Relaxed structures from a DFT study of CF2 adsorbed on amorphous Si2N2O with 1.7 NH2, 3.4 OH and 3.4 NH per nm²

They can include metastable forms and reference structures, such as a clean host or a free molecule. Learned potentials proposed many of the starting structures, and made any amorphous part.

A slab (CF2H24N38O18Si35), relaxed in r2SCAN+rVV10 with the first 43 atoms held:
118
Lattice="10.922 0 0 0.0679 10.7905 0 0 0 29" pbc="T T F"
H 0.708 9.594 5
H 10.115 7.177 5.79
N 0.896 10.101 5.853
H 7.609 5.787 5.981
H 4.85 7.588 6.139
H 3.106 3.447 6.18
H 0.412 4.178 6.151
H 6.426 8.573 6.28
H 3.903 5.499 6.486
H 7.761 3.693 6.649
O 9.733 1.228 6.785
H 4.053 0.94 6.923
N 7.094 8.241 6.956
Si 10.594 10.637 6.956
N 2.712 3.195 7.079
Si 4.576 6.609 7.206
Si 7.427 6.565 7.23
Si 10.137 7.73 7.165
N 9.49 9.339 7.226
N 7.232 0.273 7.261
Si 1.631 9.395 7.302
H 3.095 9.39 7.338
N 7.762 3.068 7.436
Si 1.142 3.917 7.402
H 6.286 0.528 7.525
Si 8.35 1.5 7.583
N 0.922 7.84 7.628
Si 3.59 1.934 7.909
Si 7.85 9.495 7.861
N 6.018 6.035 8.082
N 8.939 6.819 8.06
N 0.775 10.541 8.269
N 3.588 7.161 8.469
O 0.424 2.97 8.571
N 1.164 5.246 8.554
Si 1.85 6.815 8.665
O 4.874 2.335 8.835
O 2.588 1.441 9.069
Si 8.107 3.356 9.133
N 8.503 1.684 9.304
N 9.365 4.446 9.44
Si 9.002 6.091 9.548
Si 0.161 4.258 9.594
Si 1.458 0.438 9.609
N 7.658 9.653 9.609
Si 6.162 5.465 9.729
N 6.685 3.825 9.955
Si 3.829 7.169 10.189
Si 7.773 0.53 10.251
Si 5.569 2.56 10.287
O 10.334 6.611 10.294
N 2.099 7.255 10.347
O 2.45 10.03 10.269
N 7.523 6.306 10.393
O 4.79 5.88 10.496
N 0.436 1.04 10.886
N 6.259 1.091 10.949
O 4.385 8.361 11.148
Si 1.804 8.78 11.072
N 0.135 9.111 11.087
O 4.615 3.34 11.328
N 0.433 4.025 11.316
Si 7.965 9.205 11.318
N 8.798 10.725 11.535
Si 10.428 7.64 11.559
Si 10.469 10.62 11.701
Si 0.829 2.42 11.865
Si 8.012 6.414 12.034
N 8.827 7.914 11.979
N 2.45 2.234 12.344
Si 5.9 0.143 12.408
N 6.622 9.313 12.397
Si 3.677 3.37 12.616
Si 10.76 5.071 12.713
N 0.369 6.74 12.708
N 2.305 8.674 12.723
Si 3.976 8.962 12.666
N 4.292 10.677 12.749
N 8.997 5.154 12.757
O 3.204 4.82 13.129
O 10.876 2.169 13.236
N 6.876 6.443 13.3
O 10.72 10.492 13.323
Si 3.216 1.11 13.425
O 6.602 0.966 13.656
O 6.838 3.671 13.72
Si 6.449 8.093 13.713
Si 1.366 7.679 13.789
N 4.375 2.409 13.91
Si 7.708 5.046 13.959
N 4.779 8.21 13.956
N 0.631 4.561 14.147
Si 6.046 2.362 14.22
Si 0.268 0.927 14.263
H 4.247 7.485 14.435
N 1.98 0.699 14.527
Si 2.255 5.023 14.48
H 10.781 9.11 14.548
H 0.35 3.683 14.554
N 2.352 6.689 14.793
O 0.505 8.488 14.91
O 7.394 8.419 14.998
H 2.229 10.777 15.226
H 7.387 9.31 15.371
H 3.271 3.352 15.485
O 10.431 1.096 15.65
N 8.035 5.127 15.629
H 9.428 1.306 15.734
O 2.831 4.175 15.741
H 2.197 6.925 15.768
N 6.463 2.345 15.997
H 8.756 4.514 15.994
H 8.189 6.065 15.983
C 7.763 1.499 16.343
H 6.685 3.309 16.276
F 7.185 0.217 16.393
H 5.717 2.009 16.615
F 7.899 1.821 17.677

A slab (CF2H24N38O18Si35), relaxed in r2SCAN+rVV10 with the first 43 atoms held:
118
Lattice="10.922 0 0 0.0679 10.7905 0 0 0 29" pbc="T T F"
H 0.708 9.594 5
H 10.115 7.177 5.79
N 0.896 10.101 5.853
H 7.609 5.787 5.981
H 4.85 7.588 6.139
H 3.106 3.447 6.18
H 0.412 4.178 6.151
H 6.426 8.573 6.28
H 3.903 5.499 6.486
H 7.761 3.693 6.649
O 9.733 1.228 6.785
H 4.053 0.94 6.923
N 7.094 8.241 6.956
Si 10.594 10.637 6.956
N 2.712 3.195 7.079
Si 4.576 6.609 7.206
Si 7.427 6.565 7.23
Si 10.137 7.73 7.165
N 9.49 9.339 7.226
N 7.232 0.273 7.261
Si 1.631 9.395 7.302
H 3.095 9.39 7.338
N 7.762 3.068 7.436
Si 1.142 3.917 7.402
H 6.286 0.528 7.525
Si 8.35 1.5 7.583
N 0.922 7.84 7.628
Si 3.59 1.934 7.909
Si 7.85 9.495 7.861
N 6.018 6.035 8.082
N 8.939 6.819 8.06
N 0.775 10.541 8.269
N 3.588 7.161 8.469
O 0.424 2.97 8.571
N 1.164 5.246 8.554
Si 1.85 6.815 8.665
O 4.874 2.335 8.835
O 2.588 1.441 9.069
Si 8.107 3.356 9.133
N 8.503 1.684 9.304
N 9.365 4.446 9.44
Si 9.002 6.091 9.548
Si 0.161 4.258 9.594
Si 1.46 0.438 9.607
N 7.65 9.66 9.613
Si 6.16 5.466 9.728
N 6.686 3.829 9.957
Si 3.833 7.175 10.189
Si 7.762 0.538 10.254
Si 5.564 2.564 10.294
O 10.338 6.598 10.294
N 2.102 7.253 10.347
O 2.455 10.035 10.269
N 7.52 6.316 10.385
O 4.795 5.887 10.498
N 0.431 1.039 10.88
N 6.264 1.108 10.973
O 4.386 8.372 11.14
Si 1.813 8.781 11.068
N 0.14 9.106 11.055
O 4.598 3.359 11.31
N 0.425 4.01 11.323
Si 7.954 9.22 11.33
Si 10.43 7.644 11.544
N 8.8 10.735 11.532
Si 10.466 10.608 11.669
Si 0.835 2.403 11.87
Si 8.002 6.444 12.019
N 8.833 7.926 11.968
N 2.452 2.214 12.332
N 6.636 9.336 12.43
Si 5.922 0.175 12.461
Si 3.675 3.362 12.612
N 8.982 5.149 12.724
Si 10.754 5.072 12.69
N 0.357 6.741 12.702
N 2.307 8.674 12.721
Si 3.989 8.963 12.668
N 4.31 10.676 12.764
O 3.155 4.802 13.114
O 10.91 2.131 13.271
N 6.881 6.453 13.296
O 10.733 10.449 13.289
Si 3.243 1.115 13.427
O 6.603 1.009 13.704
O 6.76 3.712 13.849
Si 1.368 7.673 13.781
Si 6.465 8.133 13.767
N 4.362 2.415 13.897
Si 7.674 5.03 13.869
N 4.778 8.188 13.944
Si 0.328 0.843 14.23
N 0.57 4.575 14.161
Si 6.009 2.354 14.392
H 4.264 7.448 14.414
N 2.012 0.667 14.529
H 0.353 3.636 14.464
Si 2.224 5.005 14.474
H 10.707 9.021 14.558
N 2.333 6.669 14.784
O 0.487 8.461 14.909
O 7.367 8.514 15.033
H 2.285 10.759 15.235
H 3.333 3.376 15.461
H 9.349 5.395 15.529
O 10.479 0.922 15.649
N 8.362 5.125 15.555
H 9.553 0.663 15.66
O 2.764 4.118 15.718
H 7.536 7.679 15.672
H 2.224 6.917 15.762
H 8.296 4.211 16.027
N 6.363 2.281 16.056
F 6.295 5.617 16.331
C 7.584 6.19 16.403
H 6.314 1.385 16.518
H 6.026 3.014 16.666
F 7.996 5.896 17.672

A slab (CF2H24N38O18Si35), relaxed in r2SCAN+rVV10 with the first 43 atoms held:
118
Lattice="10.922 0 0 0.0679 10.7905 0 0 0 29" pbc="T T F"
H 0.708 9.594 5
H 10.115 7.177 5.79
N 0.896 10.101 5.853
H 7.609 5.787 5.981
H 4.85 7.588 6.139
H 3.106 3.447 6.18
H 0.412 4.178 6.151
H 6.426 8.573 6.28
H 3.903 5.499 6.486
H 7.761 3.693 6.649
O 9.733 1.228 6.785
H 4.053 0.94 6.923
N 7.094 8.241 6.956
Si 10.594 10.637 6.956
N 2.712 3.195 7.079
Si 4.576 6.609 7.206
Si 7.427 6.565 7.23
Si 10.137 7.73 7.165
N 9.49 9.339 7.226
N 7.232 0.273 7.261
Si 1.631 9.395 7.302
H 3.095 9.39 7.338
N 7.762 3.068 7.436
Si 1.142 3.917 7.402
H 6.286 0.528 7.525
Si 8.35 1.5 7.583
N 0.922 7.84 7.628
Si 3.59 1.934 7.909
Si 7.85 9.495 7.861
N 6.018 6.035 8.082
N 8.939 6.819 8.06
N 0.775 10.541 8.269
N 3.588 7.161 8.469
O 0.424 2.97 8.571
N 1.164 5.246 8.554
Si 1.85 6.815 8.665
O 4.874 2.335 8.835
O 2.588 1.441 9.069
Si 8.107 3.356 9.133
N 8.503 1.684 9.304
N 9.365 4.446 9.44
Si 9.002 6.091 9.548
Si 0.161 4.258 9.594
Si 1.456 0.442 9.609
N 7.649 9.66 9.617
Si 6.16 5.466 9.726
N 6.687 3.829 9.954
Si 3.834 7.18 10.189
Si 7.765 0.54 10.259
Si 5.566 2.567 10.291
O 10.335 6.608 10.291
N 2.103 7.259 10.347
O 2.447 10.037 10.274
N 7.521 6.312 10.379
O 4.797 5.895 10.497
N 0.425 1.041 10.884
N 6.269 1.115 10.979
O 4.392 8.375 11.147
Si 1.802 8.782 11.068
N 0.131 9.108 11.074
O 4.592 3.373 11.289
N 0.415 4.018 11.323
Si 7.957 9.217 11.332
N 8.796 10.732 11.54
Si 10.42 7.641 11.552
Si 10.464 10.615 11.685
Si 0.825 2.414 11.869
Si 7.994 6.415 12.018
N 8.82 7.914 11.974
N 2.447 2.231 12.309
N 6.642 9.346 12.448
Si 5.927 0.195 12.472
Si 3.668 3.382 12.587
Si 10.742 5.072 12.705
N 8.977 5.158 12.748
N 0.361 6.74 12.701
N 2.306 8.681 12.72
Si 3.981 8.986 12.662
N 4.311 10.693 12.756
O 3.158 4.827 13.092
O 10.902 2.146 13.268
N 6.845 6.442 13.257
O 10.726 10.468 13.309
Si 3.24 1.138 13.405
O 6.596 1.033 13.719
Si 6.434 8.085 13.701
Si 1.369 7.674 13.776
N 4.353 2.438 13.87
O 6.731 3.76 13.908
Si 7.701 5.06 13.964
N 4.77 8.222 13.958
Si 0.322 0.876 14.245
N 0.594 4.576 14.157
Si 5.99 2.385 14.399
H 4.237 7.481 14.41
N 2.016 0.693 14.509
H 0.322 3.682 14.537
Si 2.237 5.013 14.459
H 10.794 9.11 14.489
N 2.343 6.679 14.784
O 0.479 8.472 14.892
O 7.35 8.402 15.036
H 2.225 0.006 15.225
H 3.32 3.362 15.416
H 7.746 7.595 15.401
N 8.28 5.339 15.545
H 9.272 5.529 15.624
O 10.513 0.957 15.67
O 2.822 4.146 15.703
H 9.66 0.495 15.809
H 2.195 6.915 15.759
N 6.223 2.264 16.082
H 7.997 4.696 16.272
H 6.236 1.347 16.5
C 8.424 10.034 16.634
H 5.765 2.922 16.694
F 8.922 8.979 17.208
F 7.252 10.205 17.183

A slab (CF2H24N38O18Si35), relaxed in r2SCAN+rVV10 with the first 43 atoms held:
118
Lattice="10.922 0 0 0.0679 10.7905 0 0 0 29" pbc="T T F"
H 0.708 9.594 5
H 10.115 7.177 5.79
N 0.896 10.101 5.853
H 7.609 5.787 5.981
H 4.85 7.588 6.139
H 3.106 3.447 6.18
H 0.412 4.178 6.151
H 6.426 8.573 6.28
H 3.903 5.499 6.486
H 7.761 3.693 6.649
O 9.733 1.228 6.785
H 4.053 0.94 6.923
N 7.094 8.241 6.956
Si 10.594 10.637 6.956
N 2.712 3.195 7.079
Si 4.576 6.609 7.206
Si 7.427 6.565 7.23
Si 10.137 7.73 7.165
N 9.49 9.339 7.226
N 7.232 0.273 7.261
Si 1.631 9.395 7.302
H 3.095 9.39 7.338
N 7.762 3.068 7.436
Si 1.142 3.917 7.402
H 6.286 0.528 7.525
Si 8.35 1.5 7.583
N 0.922 7.84 7.628
Si 3.59 1.934 7.909
Si 7.85 9.495 7.861
N 6.018 6.035 8.082
N 8.939 6.819 8.06
N 0.775 10.541 8.269
N 3.588 7.161 8.469
O 0.424 2.97 8.571
N 1.164 5.246 8.554
Si 1.85 6.815 8.665
O 4.874 2.335 8.835
O 2.588 1.441 9.069
Si 8.107 3.356 9.133
N 8.503 1.684 9.304
N 9.365 4.446 9.44
Si 9.002 6.091 9.548
Si 0.161 4.258 9.594
Si 1.463 0.433 9.603
N 7.667 9.654 9.601
Si 6.176 5.477 9.745
N 6.692 3.836 9.945
Si 3.823 7.161 10.19
O 2.446 10.014 10.246
Si 7.779 0.534 10.256
Si 5.576 2.579 10.275
O 10.334 6.607 10.296
N 2.092 7.242 10.346
O 4.799 5.887 10.5
N 7.539 6.286 10.468
N 0.441 1.037 10.876
N 6.274 1.124 10.944
Si 1.795 8.771 11.055
N 0.126 9.108 11.065
O 4.361 8.345 11.158
O 4.6 3.375 11.27
N 0.451 4.029 11.302
Si 7.972 9.191 11.297
N 8.806 10.714 11.531
Si 10.422 7.643 11.554
Si 10.472 10.615 11.687
Si 0.845 2.421 11.836
N 8.83 7.907 12.006
Si 8.021 6.395 12.148
N 2.455 2.265 12.307
N 6.586 9.344 12.292
Si 5.862 0.16 12.355
Si 3.702 3.386 12.582
Si 3.942 8.997 12.647
N 4.245 10.7 12.624
Si 10.832 5.077 12.687
N 0.374 6.75 12.702
N 2.28 8.685 12.712
N 9.05 5.107 12.788
O 3.249 4.846 13.089
O 10.898 2.171 13.216
O 10.739 10.487 13.309
Si 3.232 1.133 13.365
N 6.891 6.691 13.407
O 6.997 3.269 13.505
O 6.498 0.767 13.729
Si 6.436 8.372 13.722
N 4.39 2.402 13.834
Si 1.368 7.688 13.788
Si 8.108 4.332 14.02
N 4.76 8.367 13.993
N 0.703 4.566 14.118
Si 0.324 0.919 14.217
Si 6.031 2.206 14.291
H 0.484 3.636 14.437
N 2.016 0.686 14.478
Si 2.328 5.042 14.452
C 6.951 5.78 14.473
H 4.31 7.58 14.454
H 10.766 9.102 14.531
N 2.374 6.708 14.775
F 5.676 5.358 14.856
O 0.487 8.484 14.906
O 7.366 8.98 14.907
H 2.293 10.774 15.178
N 8.984 3.677 15.339
H 3.422 3.406 15.418
H 7.703 8.336 15.535
O 10.472 1.131 15.612
H 9.825 1.861 15.558
O 2.889 4.167 15.698
H 9.697 4.275 15.74
F 7.404 6.407 15.663
H 2.259 6.939 15.756
N 6.316 2.259 15.976
H 8.333 3.357 16.055
H 6.502 1.373 16.425
H 5.731 2.837 16.561

A slab (H24N38O18Si35), relaxed in r2SCAN+rVV10 with the first 43 atoms held:
115
Lattice="10.922 0 0 0.0679 10.7905 0 0 0 29" pbc="T T F"
H 0.708 9.594 5
H 10.115 7.177 5.79
N 0.896 10.101 5.853
H 7.609 5.787 5.981
H 4.85 7.588 6.139
H 3.106 3.447 6.18
H 0.412 4.178 6.151
H 6.426 8.573 6.28
H 3.903 5.499 6.486
H 7.761 3.693 6.649
O 9.733 1.228 6.785
H 4.053 0.94 6.923
N 7.094 8.241 6.956
Si 10.594 10.637 6.956
N 2.712 3.195 7.079
Si 4.576 6.609 7.206
Si 7.427 6.565 7.23
Si 10.137 7.73 7.165
N 9.49 9.339 7.226
N 7.232 0.273 7.261
Si 1.631 9.395 7.302
H 3.095 9.39 7.338
N 7.762 3.068 7.436
Si 1.142 3.917 7.402
H 6.286 0.528 7.525
Si 8.35 1.5 7.583
N 0.922 7.84 7.628
Si 3.59 1.934 7.909
Si 7.85 9.495 7.861
N 6.018 6.035 8.082
N 8.939 6.819 8.06
N 0.775 10.541 8.269
N 3.588 7.161 8.469
O 0.424 2.97 8.571
N 1.164 5.246 8.554
Si 1.85 6.815 8.665
O 4.874 2.335 8.835
O 2.588 1.441 9.069
Si 8.107 3.356 9.133
N 8.503 1.684 9.304
N 9.365 4.446 9.44
Si 9.002 6.091 9.548
Si 0.161 4.258 9.594
Si 1.458 0.439 9.609
N 7.653 9.661 9.61
Si 6.164 5.467 9.729
N 6.687 3.829 9.953
Si 3.831 7.172 10.188
Si 7.767 0.538 10.257
Si 5.567 2.568 10.288
O 10.335 6.609 10.292
N 2.1 7.254 10.347
O 2.449 10.032 10.269
N 7.524 6.309 10.392
O 4.796 5.888 10.497
N 0.433 1.04 10.889
N 6.268 1.113 10.973
O 4.386 8.367 11.143
Si 1.804 8.778 11.067
N 0.133 9.108 11.076
O 4.591 3.364 11.29
N 0.418 4.022 11.322
Si 7.958 9.208 11.316
N 8.796 10.727 11.538
Si 10.423 7.639 11.555
Si 10.465 10.613 11.683
Si 0.831 2.422 11.867
Si 8.008 6.412 12.036
N 8.824 7.916 11.974
N 2.449 2.236 12.332
Si 5.913 0.173 12.443
N 6.623 9.33 12.401
Si 3.685 3.374 12.601
Si 10.742 5.074 12.72
N 0.362 6.742 12.708
N 2.306 8.676 12.718
Si 3.979 8.974 12.657
N 4.3 10.681 12.74
N 8.981 5.156 12.767
O 3.198 4.823 13.109
O 10.899 2.148 13.261
N 6.866 6.456 13.29
O 10.714 10.472 13.314
Si 3.244 1.127 13.407
O 6.588 0.963 13.724
Si 6.44 8.097 13.692
O 6.814 3.684 13.801
Si 1.374 7.67 13.781
N 4.382 2.413 13.869
Si 7.681 5.056 13.984
N 4.773 8.219 13.955
N 0.627 4.563 14.144
Si 0.334 0.881 14.227
Si 6.035 2.365 14.36
H 4.246 7.474 14.409
N 2.018 0.666 14.51
Si 2.258 5.011 14.465
H 10.784 9.086 14.529
H 0.341 3.693 14.562
N 2.357 6.679 14.783
O 0.518 8.486 14.909
O 7.39 8.47 14.977
H 7.421 9.406 15.192
H 2.278 10.706 15.165
H 3.378 3.393 15.454
N 8.036 5.247 15.625
H 9.554 1.046 15.653
O 10.514 0.995 15.662
O 2.827 4.147 15.717
H 2.206 6.912 15.759
H 8.443 6.126 15.915
N 6.363 2.307 16.034
H 8.418 4.476 16.152
H 6.289 3.174 16.549
H 5.994 1.547 16.587

A slab (H24N38O18Si35), relaxed in r2SCAN+rVV10 with the first 43 atoms held:
115
Lattice="10.922 0 0 0.0679 10.7905 0 0 0 29" pbc="T T F"
H 0.708 9.594 5
H 10.115 7.177 5.79
N 0.896 10.101 5.853
H 7.609 5.787 5.981
H 4.85 7.588 6.139
H 3.106 3.447 6.18
H 0.412 4.178 6.151
H 6.426 8.573 6.28
H 3.903 5.499 6.486
H 7.761 3.693 6.649
O 9.733 1.228 6.785
H 4.053 0.94 6.923
N 7.094 8.241 6.956
Si 10.594 10.637 6.956
N 2.712 3.195 7.079
Si 4.576 6.609 7.206
Si 7.427 6.565 7.23
Si 10.137 7.73 7.165
N 9.49 9.339 7.226
N 7.232 0.273 7.261
Si 1.631 9.395 7.302
H 3.095 9.39 7.338
N 7.762 3.068 7.436
Si 1.142 3.917 7.402
H 6.286 0.528 7.525
Si 8.35 1.5 7.583
N 0.922 7.84 7.628
Si 3.59 1.934 7.909
Si 7.85 9.495 7.861
N 6.018 6.035 8.082
N 8.939 6.819 8.06
N 0.775 10.541 8.269
N 3.588 7.161 8.469
O 0.424 2.97 8.571
N 1.164 5.246 8.554
Si 1.85 6.815 8.665
O 4.874 2.335 8.835
O 2.588 1.441 9.069
Si 8.107 3.356 9.133
N 8.503 1.684 9.304
N 9.365 4.446 9.44
Si 9.002 6.091 9.548
Si 0.161 4.258 9.594
Si 1.459 0.439 9.608
N 7.656 9.655 9.61
Si 6.165 5.468 9.731
N 6.687 3.829 9.954
Si 3.833 7.174 10.188
Si 7.765 0.535 10.253
Si 5.568 2.565 10.289
O 10.337 6.614 10.284
N 2.102 7.257 10.347
O 2.453 10.035 10.271
N 7.525 6.313 10.397
O 4.796 5.889 10.499
N 0.431 1.038 10.884
N 6.264 1.103 10.961
O 4.387 8.367 11.146
Si 1.812 8.781 11.071
N 0.141 9.109 11.086
O 4.595 3.358 11.299
N 0.425 4.019 11.317
Si 7.958 9.206 11.32
N 8.797 10.726 11.534
Si 10.431 7.636 11.551
Si 10.464 10.615 11.681
Si 0.833 2.418 11.86
Si 8.011 6.418 12.041
N 8.835 7.92 11.984
N 2.449 2.225 12.324
Si 5.923 0.175 12.447
N 6.63 9.328 12.412
Si 3.678 3.37 12.602
Si 10.747 5.064 12.709
N 8.988 5.151 12.75
N 0.373 6.729 12.694
N 2.313 8.674 12.723
Si 3.989 8.971 12.666
N 4.309 10.68 12.757
O 3.179 4.817 13.108
O 10.894 2.157 13.251
N 6.908 6.47 13.326
O 10.712 10.485 13.317
Si 3.242 1.124 13.413
O 6.608 1.016 13.681
Si 6.445 8.11 13.729
O 6.722 3.742 13.812
Si 1.376 7.66 13.772
N 4.359 2.417 13.884
Si 7.712 5.029 13.979
N 4.776 8.209 13.963
N 0.614 4.564 14.148
Si 0.327 0.902 14.229
Si 6.016 2.375 14.355
H 4.252 7.463 14.413
H 10.875 9.175 14.421
N 2.008 0.681 14.517
Si 2.248 5.004 14.468
H 0.303 3.712 14.587
N 2.344 6.673 14.788
O 0.47 8.48 14.861
H 8.191 8.403 15.099
O 7.249 8.585 15.072
H 2.272 10.759 15.211
H 3.338 3.367 15.442
N 8.231 5.048 15.582
H 9.541 0.995 15.653
O 10.502 1.006 15.661
O 2.822 4.141 15.718
H 2.216 6.917 15.764
H 9.04 5.573 15.873
N 6.356 2.252 16.026
H 8.081 4.229 16.152
H 6.281 1.335 16.443
H 5.978 2.946 16.656
